Relaxed point defects in Na3ErBr6 (P21/c)

Each is one defect in a periodic cell, named by the atoms that it adds and removes. Nearby atoms may have rearranged, and its site needn't be the most stable one. Unless it was free, the lattice is the bulk crystal's, which may come from another functional.

Er in place of one Br atom (Br35Er7Na18, charge +2), relaxed in r2SCAN+rVV10:
60
Lattice="7.0224 7.629 -0.015 7.2003 0 10.5511 6.8446 -7.629 -10.5812" pbc="T T T"
Br 9.545 -3.364 -8.071
Na 11.476 -1.27 -8.12
Na 6.915 -4.452 -7.924
Br 14.727 0.394 -7.909
Br 12.839 -2.376 -5.953
Er 13.632 0.252 -5.338
Na 10.361 -3.672 -5.183
Br 9.573 -0.735 -4.936
Br 16.109 -1.096 -4.753
Br 7.82 -4.968 -4.651
Na 4.292 -2.678 -4.126
Br 6.019 -0.642 -2.845
Br 12.944 -0.487 -2.759
Na 17.265 0.6 -2.795
Na 14.299 -3.073 -2.668
Br 11.589 -4.386 -2.572
Br 11.702 2.945 -2.422
Na 10.296 0.487 -2.304
Na 7.186 -3.362 -2.087
Br 2.435 -1.731 -1.16
Br 16.462 -1.598 -0.91
Br 8.318 2.215 -0.932
Br 15.24 -5.264 -0.838
Br 9.25 -1.672 -0.825
Br 15.514 2.153 -0.775
Er 10.625 -3.896 -0.071
Na 14.029 -0.144 -0.106
Er 3.515 3.631 -0.069
Na 7.249 7.428 -0.073
Na 6.881 -0.063 0.045
Er 10.506 3.62 0.017
Br 5.978 4.852 0.522
Br 5.827 -2.669 0.569
Br 12.918 -2.642 0.602
Br 4.448 1.184 0.73
Br 11.667 1.251 0.873
Br 18.653 1.424 1.252
Br 9.545 4.275 2.488
Br 9.642 -3.466 2.585
Br 7.982 0.493 2.639
Br 15.187 0.506 2.622
Na 13.649 3.172 2.623
Na 6.851 3.145 2.821
Na 3.564 -0.609 3.032
Na 10.655 -0.525 3.005
Er 17.43 1.7 3.864
Br 13.029 -2.115 4.171
Br 12.871 5.4 4.365
Br 4.79 1.545 4.536
Br 11.98 1.589 4.58
Er 6.998 0.115 5.221
Er 14.147 0.122 5.248
Na 10.56 4.035 5.349
Br 9.383 -1.165 5.701
Br 15.512 2.588 5.768
Br 8.267 2.449 5.978
Br 6.181 -0.449 7.813
Na 10.175 0.795 7.791
Br 11.736 3.235 7.938
Na 14.336 4.475 8.127

Er in place of one Br atom (Br35Er7Na18, charge -2), loosely relaxed in r2SCAN+rVV10:
60
Lattice="7.0224 7.629 -0.015 7.2003 0 10.5511 6.8446 -7.629 -10.5812" pbc="T T T"
Br 9.374 -3.511 -8.118
Na 11.277 -1.31 -8.026
Br 14.696 0.45 -7.934
Na 6.392 -4.516 -7.726
Er 10.18 1.448 -6.622
Br 12.885 -2.587 -5.961
Er 13.079 0.375 -5.558
Na 10.397 -3.801 -5.31
Na 4.408 -3.831 -4.781
Br 16.102 -1.216 -4.768
Br 9.576 -1.02 -4.822
Br 7.978 -5.14 -4.602
Br 8.474 2.594 -4.417
Na 14.139 -2.989 -3.177
Na 17.004 0.743 -2.92
Br 6.159 -0.355 -2.793
Br 12.902 -0.415 -2.781
Na 10.41 0.97 -2.761
Na 7.548 -2.979 -2.693
Br 11.454 -4.327 -2.553
Br 11.875 3.526 -2.114
Br 16.377 -1.559 -0.967
Br 15.291 -5.251 -0.942
Br 9.378 -1.534 -0.872
Br 2.298 -1.509 -0.815
Br 8.361 2.374 -0.757
Br 15.181 2.481 -0.718
Na 13.956 -0.094 -0.18
Na 7.028 -0.09 -0.036
Na 20.999 0.019 -0.039
Er 10.501 -3.929 0.059
Er 10.493 3.828 0.187
Br 5.865 4.961 0.553
Br 12.754 -2.559 0.747
Br 18.492 1.257 0.753
Br 4.635 1.373 0.777
Br 11.655 1.405 0.905
Br 5.581 -2.302 1.121
Br 15.147 0.362 2.442
Na 13.721 3.024 2.454
Br 9.495 -3.561 2.648
Na 6.711 2.957 2.644
Br 8.147 0.321 2.71
Br 9.389 4.19 2.662
Na 10.932 -0.717 3.015
Na 3.418 -0.67 3.104
Br 13.165 -2.053 4.379
Br 12.038 1.587 4.546
Br 4.955 1.322 4.569
Br 13.152 5.167 4.681
Er 14.442 0.288 5.157
Er 7.229 -0.063 5.304
Na 10.646 3.992 5.39
Br 9.587 -1.334 5.932
Br 8.416 2.297 6.014
Br 6.16 -0.42 7.828
Na 10.581 0.641 7.832
Br 11.8 3.308 7.985
Na 14.488 4.547 8.012
Er 10.643 3.713 10.463

Er in place of one Br atom (Br35Er7Na18, charge -4), relaxed in r2SCAN+rVV10:
60
Lattice="7.0224 7.629 -0.015 7.2003 0 10.5511 6.8446 -7.629 -10.5812" pbc="T T T"
Na 8.709 -5.944 -8.271
Br 9.646 -3.191 -8.026
Na 11.302 -0.61 -7.982
Br 13.014 -2.615 -5.968
Br 5.737 -2.361 -6.038
Er 14.101 0.027 -5.832
Br 11.506 1.21 -5.805
Na 10.496 -3.742 -5.281
Na 10.435 3.764 -5.295
Br 8.188 -5.231 -4.615
Br 16.243 -1.373 -4.486
Br 9.072 -1.428 -4.416
Br 8.051 2.333 -4.394
Na 6.804 -3.228 -2.88
Na 10.448 0.809 -2.918
Na 14.301 -2.898 -2.808
Br 5.823 -0.385 -2.774
Br 13.072 -0.322 -2.811
Na 16.997 0.869 -2.728
Br 11.557 -4.148 -2.564
Br 11.138 3.574 -2.435
Br 15.192 2.689 -0.897
Br 16.312 -1.269 -0.811
Br 9.462 -1.194 -0.753
Br 15.262 -4.861 -0.707
Br 2.028 -1.196 -0.736
Br 8.059 2.557 -0.549
Na 6.963 0.03 -0.172
Er 17.649 -3.571 -0.14
Na 13.893 0.139 -0.107
Na 13.779 -7.175 -0.036
Er 10.494 -3.645 -0.038
Br 5.831 -2.431 0.471
Er 10.181 4.185 0.518
Br 4.485 1.464 0.607
Br 18.331 1.495 0.618
Br 5.888 5.247 0.683
Br 12.737 -2.356 0.803
Br 11.662 1.648 0.868
Na 6.41 2.696 2.304
Na 13.708 3.177 2.381
Er 8.201 5.86 2.361
Br 9.476 -3.366 2.542
Na 10.833 -0.639 2.522
Na 4.42 -0.867 2.686
Br 7.856 0.002 2.703
Br 15.085 0.499 2.706
Br 9.051 3.24 2.97
Br 4.927 1.379 4.542
Br 11.815 1.341 4.559
Br 13.046 5.115 4.63
Er 14.103 0 5.229
Na 10.561 3.861 5.261
Er 7.106 -0.066 5.38
Br 9.403 -1.378 6.121
Br 8.362 2.193 6.343
Br 11.758 3.467 7.911
Br 12.96 7.208 7.85
Na 10.359 0.828 8.069
Na 14.573 4.599 8.064

Er in place of one Br atom (Br35Er7Na18, charge +1, atomic moments summing to 0.7 μB), loosely relaxed in r2SCAN+rVV10:
60
Lattice="7.0224 7.629 -0.015 7.2003 0 10.5511 6.8446 -7.629 -10.5812" pbc="T T T"
Br 9.427 -3.469 -8.085
Na 11.214 -1.259 -8.087
Br 14.745 0.437 -7.912
Na 6.657 -4.482 -7.752
Er 10.196 1.644 -6.521
Br 12.832 -2.385 -6.031
Er 13.561 0.262 -5.382
Na 10.376 -3.696 -5.197
Br 9.605 -0.876 -4.862
Br 16.092 -1.134 -4.757
Br 7.842 -5.003 -4.625
Na 4.387 -2.66 -4.203
Br 6.06 -0.593 -2.897
Br 12.941 -0.487 -2.77
Na 17.221 0.608 -2.818
Na 14.266 -3.094 -2.693
Br 11.554 -4.397 -2.556
Br 11.698 3.014 -2.396
Na 10.282 0.521 -2.325
Na 7.226 -3.28 -2.133
Br 2.402 -1.68 -1.073
Br 15.292 -5.306 -0.925
Br 16.442 -1.608 -0.91
Br 8.321 2.264 -0.864
Br 9.304 -1.679 -0.791
Br 15.452 2.18 -0.794
Na 14.017 -0.176 -0.102
Er 3.485 3.627 -0.058
Na 7.114 7.507 -0.054
Er 10.616 -3.97 -0.02
Na 6.918 -0.071 -0.019
Er 10.517 3.666 0.028
Br 12.908 -2.694 0.589
Br 5.836 -2.64 0.579
Br 5.894 4.916 0.57
Br 4.518 1.223 0.754
Br 11.667 1.278 0.857
Br 18.651 1.347 1.126
Br 15.244 0.461 2.529
Br 9.546 4.27 2.492
Br 9.614 -3.5 2.6
Br 8.014 0.46 2.642
Na 13.677 3.129 2.572
Na 6.834 3.118 2.745
Na 10.723 -0.543 3.022
Na 3.542 -0.612 3.056
Br 13.085 -2.012 4.144
Br 12.889 5.401 4.342
Br 4.817 1.523 4.542
Br 12.052 1.617 4.57
Er 7.023 0.1 5.216
Er 14.347 0.236 5.18
Na 10.587 4.012 5.34
Br 9.389 -1.184 5.735
Br 8.28 2.433 5.95
Br 15.573 2.661 5.968
Na 10.317 0.768 7.758
Br 13.178 7.165 7.767
Br 11.753 3.273 7.959
Na 14.375 4.496 8.114

Er in place of one Br atom (Br35Er7Na18, charge -1, atomic moments summing to 2 μB), relaxed in r2SCAN+rVV10:
60
Lattice="7.0224 7.629 -0.015 7.2003 0 10.5511 6.8446 -7.629 -10.5812" pbc="T T T"
Br 9.363 -3.502 -8.1
Na 11.21 -1.336 -8.005
Br 14.724 0.446 -7.918
Na 6.491 -4.495 -7.737
Er 10.262 1.421 -6.555
Br 12.866 -2.535 -5.977
Er 13.298 0.313 -5.458
Na 10.4 -3.828 -5.291
Na 4.251 -3.643 -4.829
Br 16.085 -1.214 -4.752
Br 9.494 -1.133 -4.781
Br 7.977 -5.138 -4.582
Br 8.511 2.569 -4.404
Na 14.166 -2.998 -3.092
Na 17.041 0.715 -2.913
Br 6.166 -0.401 -2.819
Br 12.907 -0.417 -2.747
Br 11.488 -4.359 -2.554
Na 7.452 -3.046 -2.602
Na 10.323 0.808 -2.635
Br 11.819 3.391 -2.226
Br 15.262 -5.208 -0.949
Br 9.353 -1.537 -0.874
Br 16.42 -1.507 -0.914
Br 2.307 -1.521 -0.847
Br 8.336 2.372 -0.757
Br 15.232 2.418 -0.773
Na 13.968 -0.109 -0.139
Na 14 -7.604 -0.037
Er 10.498 -3.9 0.015
Na 6.999 -0.058 -0.034
Er 10.504 3.801 0.147
Br 5.868 4.987 0.585
Br 12.777 -2.575 0.706
Br 4.613 1.36 0.78
Br 18.561 1.347 0.937
Br 11.658 1.393 0.898
Br 5.651 -2.359 0.976
Br 15.121 0.431 2.44
Na 13.745 3.063 2.455
Br 9.532 -3.518 2.615
Na 6.717 2.977 2.633
Br 9.416 4.211 2.634
Br 8.132 0.343 2.688
Na 3.485 -0.678 3.038
Na 10.9 -0.678 3.014
Br 13.175 -2.034 4.313
Br 4.92 1.353 4.549
Br 12.057 1.611 4.566
Br 13.096 5.191 4.59
Er 14.409 0.286 5.161
Er 7.191 -0.044 5.28
Na 10.62 3.997 5.378
Br 9.554 -1.319 5.918
Br 8.397 2.311 6.01
Br 6.138 -0.424 7.821
Na 10.56 0.655 7.825
Br 11.797 3.311 7.975
Na 14.482 4.557 8.023
Er 10.652 3.723 10.464

Er in place of one Br atom (Br35Er7Na18, charge -3, atomic moments summing to 0.6 μB), loosely relaxed in r2SCAN+rVV10:
60
Lattice="7.0224 7.629 -0.015 7.2003 0 10.5511 6.8446 -7.629 -10.5812" pbc="T T T"
Na 8.65 -5.909 -8.291
Br 9.533 -3.183 -8.007
Na 11.105 -0.592 -7.935
Br 13 -2.628 -6.114
Br 5.742 -2.367 -6.034
Er 14.159 -0.051 -5.792
Br 11.587 1.219 -5.821
Na 10.5 -3.732 -5.286
Na 10.436 3.744 -5.336
Br 8.209 -5.264 -4.671
Br 9.089 -1.418 -4.425
Br 16.255 -1.405 -4.42
Br 8.046 2.338 -4.413
Na 6.834 -3.26 -2.991
Na 10.46 0.801 -2.937
Br 13.068 -0.329 -2.844
Na 14.291 -2.891 -2.734
Br 5.839 -0.431 -2.747
Na 16.982 0.862 -2.712
Br 11.544 -4.156 -2.573
Br 11.164 3.584 -2.432
Br 15.152 2.734 -0.895
Br 16.269 -1.257 -0.773
Br 9.463 -1.186 -0.752
Br 15.231 -4.905 -0.723
Br 2.039 -1.207 -0.746
Br 8.09 2.547 -0.547
Na 13.73 -7.183 -0.119
Er 17.571 -3.58 -0.098
Na 6.973 0.013 -0.144
Na 13.894 0.141 -0.127
Er 10.484 -3.638 -0.049
Er 10.229 4.121 0.38
Br 18.321 1.502 0.632
Br 5.769 -2.394 0.682
Br 4.542 1.483 0.698
Br 5.841 5.296 0.67
Br 12.728 -2.357 0.785
Br 11.689 1.633 0.861
Er 8.121 5.879 2.241
Na 6.533 2.722 2.362
Na 13.755 3.108 2.428
Br 9.461 -3.341 2.528
Na 10.867 -0.657 2.507
Na 4.331 -0.77 2.71
Br 7.945 0.134 2.729
Br 15.1 0.468 2.72
Br 9.3 3.448 2.973
Br 12.977 5.147 4.542
Br 11.82 1.31 4.585
Br 4.916 1.388 4.552
Er 14.107 -0.017 5.245
Er 7.102 -0.073 5.364
Na 10.617 3.82 5.435
Br 9.366 -1.42 6.092
Br 8.339 2.201 6.294
Br 12.949 7.174 7.816
Na 10.359 0.793 8.025
Br 11.801 3.408 8.002
Na 14.586 4.596 8.054

Er in place of one Na atom (Br36Er7Na17, charge +2), loosely relaxed in r2SCAN+rVV10:
60
Lattice="7.0224 7.629 -0.015 7.2003 0 10.5511 6.8446 -7.629 -10.5812" pbc="T T T"
Br 9.488 -3.372 -8.013
Na 10.757 -0.765 -7.988
Br 14.801 0.463 -7.802
Br 5.851 -2.481 -6.176
Br 12.69 -2.312 -6.059
Br 11.43 1.229 -5.644
Na 10.411 -3.885 -5.285
Er 13.927 0.013 -5.28
Br 9.166 -1.373 -4.475
Br 8.032 -5.268 -4.425
Br 16.066 -1.414 -4.446
Br 8.18 2.243 -4.431
Er 10.194 0.782 -2.899
Br 5.907 -0.48 -2.785
Na 17.292 0.728 -2.817
Br 12.785 -0.354 -2.67
Br 11.556 -4.227 -2.575
Na 14.315 -3.172 -2.556
Br 11.439 3.319 -2.641
Na 7.176 -3.123 -2.533
Br 8.454 2.216 -0.951
Br 9.465 -1.267 -0.924
Br 2.299 -1.536 -0.849
Br 16.497 -1.424 -0.778
Br 15.355 2.519 -0.759
Br 15.308 -5.167 -0.682
Na 21.024 -0.008 -0.061
Er 10.611 -3.787 -0.035
Na 6.962 -0.017 0.036
Er 3.594 3.8 -0.014
Na 14.223 0.052 0.088
Er 10.524 3.825 0.056
Br 5.816 -2.521 0.577
Br 12.811 -2.331 0.65
Br 11.76 1.453 0.699
Br 5.919 5.06 0.698
Br 4.653 1.399 0.814
Br 18.786 1.583 0.953
Na 14.064 -4.425 2.181
Br 9.456 -3.19 2.399
Na 13.835 3.097 2.472
Br 9.496 4.233 2.528
Na 10.787 -0.595 2.621
Na 3.744 -0.696 2.735
Br 8.067 0.5 2.697
Br 15.242 0.475 2.774
Na 6.656 3.07 2.781
Br 12.942 5.253 4.378
Br 11.903 1.406 4.454
Br 4.783 1.3 4.607
Na 10.563 -3.728 4.998
Er 14.015 -0.085 5.183
Er 7.106 -0.029 5.256
Na 10.616 3.835 5.299
Br 9.385 -1.375 5.966
Br 8.274 2.343 6.072
Br 13.139 7.192 7.807
Na 10.324 0.719 7.852
Br 11.739 3.324 7.983
Na 14.405 4.593 8.04

Er in place of one Na atom (Br36Er7Na17, charge +1, atomic moments summing to 0.7 μB), relaxed in r2SCAN+rVV10:
60
Lattice="7.0224 7.629 -0.015 7.2003 0 10.5511 6.8446 -7.629 -10.5812" pbc="T T T"
Na 6.787 -4.382 -8.211
Br 9.481 -3.407 -8.035
Na 10.681 -0.748 -7.982
Br 14.8 0.467 -7.805
Br 12.711 -2.362 -6.134
Br 11.387 1.231 -5.743
Na 10.46 -3.978 -5.324
Er 13.864 -0.03 -5.264
Er 7.07 0.049 -5.152
Br 9.266 -1.571 -4.575
Br 8.031 -5.318 -4.457
Br 16.056 -1.432 -4.457
Er 9.943 0.753 -3.104
Na 17.259 0.704 -2.802
Br 5.925 -0.496 -2.688
Br 12.684 -0.399 -2.726
Br 11.553 -4.28 -2.579
Na 7.176 -3.144 -2.6
Br 11.452 3.249 -2.635
Na 14.255 -3.102 -2.523
Br 9.425 -1.301 -0.983
Br 8.412 2.217 -0.979
Br 2.325 -1.531 -0.836
Br 16.469 -1.412 -0.77
Br 15.339 2.508 -0.776
Br 15.313 -5.171 -0.728
Na 21.034 0.01 -0.063
Er 10.576 -3.751 -0.047
Er 3.574 3.801 -0.03
Er 10.542 3.768 0.008
Na 7.003 -0.059 0.057
Na 14.163 0.077 0.083
Br 5.802 -2.54 0.643
Br 12.831 -2.358 0.613
Br 5.906 5.078 0.662
Br 4.69 1.416 0.796
Br 11.742 1.442 0.837
Br 18.781 1.59 0.916
Br 9.496 -3.189 2.433
Br 9.471 4.215 2.495
Na 13.805 3.069 2.615
Na 3.72 -0.73 2.652
Br 8.114 0.479 2.714
Na 6.694 3.049 2.694
Br 15.236 0.494 2.799
Na 10.942 -0.627 2.858
Br 13.086 -2.328 4.413
Br 12.906 5.281 4.399
Br 4.775 1.25 4.54
Br 11.976 1.412 4.633
Na 10.702 -3.656 5.071
Er 7.111 -0.021 5.249
Na 10.578 3.806 5.25
Br 9.4 -1.327 5.984
Br 15.373 2.579 6.019
Br 8.226 2.366 6.074
Na 10.415 0.736 7.781
Br 13.136 7.193 7.798
Br 11.719 3.379 7.968
Na 14.419 4.599 8.054

One Na vacancy (Br72Er12Na35, charge -1), relaxed in r2SCAN+rVV10:
119
Lattice="-7.2003 7.629 -10.5511 -7.2003 -7.629 -10.5511 -13.867 7.629 10.5962" pbc="T T T"
Br -13.305 0.35 -18.342
Br -16.597 1.318 -16.571
Er -14.303 0.007 -15.84
Br -12.068 -1.388 -15.034
Br -13.124 2.346 -14.962
Br -15.33 -0.432 -13.26
Na -11.045 0.72 -13.225
Br -9.754 -4.192 -13.113
Br -16.728 3.393 -13.085
Br -9.718 3.382 -13.091
Na -21.017 4.569 -13.101
Na -13.974 4.553 -13.118
Br -11.9 -1.446 -11.316
Br -19.992 2.45 -11.288
Br -18.906 6.179 -11.332
Br -11.906 6.176 -11.347
Br -12.985 2.479 -11.224
Br -25.943 6.18 -11.199
Na -7.2 0 -10.551
Er -10.721 -3.848 -10.531
Na -14.229 0.003 -10.542
Er -17.737 3.806 -10.533
Er -10.678 3.839 -10.528
Na -14.217 7.629 -10.531
Br -8.436 5.221 -9.87
Br -8.472 -2.438 -9.815
Br -22.446 5.155 -9.784
Br -15.483 5.177 -9.78
Br -16.573 1.44 -9.746
Br -9.543 1.451 -9.73
Na -7.335 -4.741 -8.362
Br -11.733 -3.392 -7.98
Na -14.413 3.082 -7.984
Na -7.422 3.136 -8.031
Br -18.74 4.229 -7.982
Br -11.692 4.284 -7.979
Na -10.224 6.911 -8.005
Na -21.495 3.06 -7.919
Na -24.476 6.884 -7.854
Na -17.424 -0.738 -7.809
Na -10.389 -0.748 -7.836
Br -13.125 0.422 -7.797
Br -6.113 0.447 -7.82
Na -17.416 6.887 -7.811
Br -13.099 8.038 -7.8
Br -20.143 8.066 -7.79
Br -8.253 -2.378 -6.098
Br -8.277 5.243 -6.061
Br -22.328 5.285 -6.051
Br -15.303 5.262 -6.059
Br -15.323 -2.36 -6.048
Br -9.391 1.348 -5.987
Br -16.378 1.39 -6.043
Br -23.426 8.978 -5.981
Br -16.375 9.004 -5.994
Na -10.588 -3.829 -5.29
Na -3.599 -3.814 -5.275
Er -7.115 -0.015 -5.276
Na -10.617 3.821 -5.262
Na -3.599 3.815 -5.275
Er -14.112 7.621 -5.258
Er -14.155 0.008 -5.247
Na -17.65 3.808 -5.243
Er -21.15 7.645 -5.23
Na -17.68 11.457 -5.216
Br -11.893 -1.376 -4.51
Br -4.839 -1.348 -4.523
Br -5.938 2.346 -4.454
Br -11.89 6.239 -4.461
Br -18.875 6.282 -4.519
Br -12.945 9.989 -4.455
Br -19.989 2.386 -4.443
Br -12.964 2.367 -4.445
Br -20.013 10.007 -4.406
Br -15.168 -0.409 -2.704
Br -8.123 -0.436 -2.715
Na -10.851 0.742 -2.695
Br -22.152 7.184 -2.685
Br -15.143 7.207 -2.707
Na -17.878 8.378 -2.67
Na -10.845 8.368 -2.693
Na -3.789 0.746 -2.647
Na -6.772 4.569 -2.588
Na -18.036 0.714 -2.496
Br -16.574 3.345 -2.526
Br -9.529 3.401 -2.522
Na -20.844 4.495 -2.474
Na -13.854 4.547 -2.522
Br -16.534 11.02 -2.525
Na -20.932 12.367 -2.146
Br -18.722 6.178 -0.776
Br -11.696 6.189 -0.758
Br -12.786 2.453 -0.723
Br -5.821 2.475 -0.72
Br -19.794 10.067 -0.69
Br -19.829 2.407 -0.635
Na -14.049 0 0.026
Er -17.588 3.79 0.023
Er -10.531 3.823 0.03
Na -14.039 7.626 0.036
Er -17.545 11.478 0.026
Br -2.325 1.449 0.694
Br -15.282 5.151 0.72
Br -16.36 1.453 0.844
Br -9.362 1.451 0.829
Br -8.278 5.182 0.785
Br -16.366 9.076 0.81
Na -14.291 3.077 2.611
Na -7.252 3.06 2.596
Br -18.547 4.247 2.586
Br -11.54 4.236 2.582
Br -18.511 11.823 2.609
Na -17.22 6.91 2.72
Br -12.937 8.061 2.756
Br -15.141 5.283 4.458
Br -16.197 9.018 4.528
Er -13.962 7.623 5.336
Br -11.669 6.311 6.067
Br -14.962 7.278 7.837
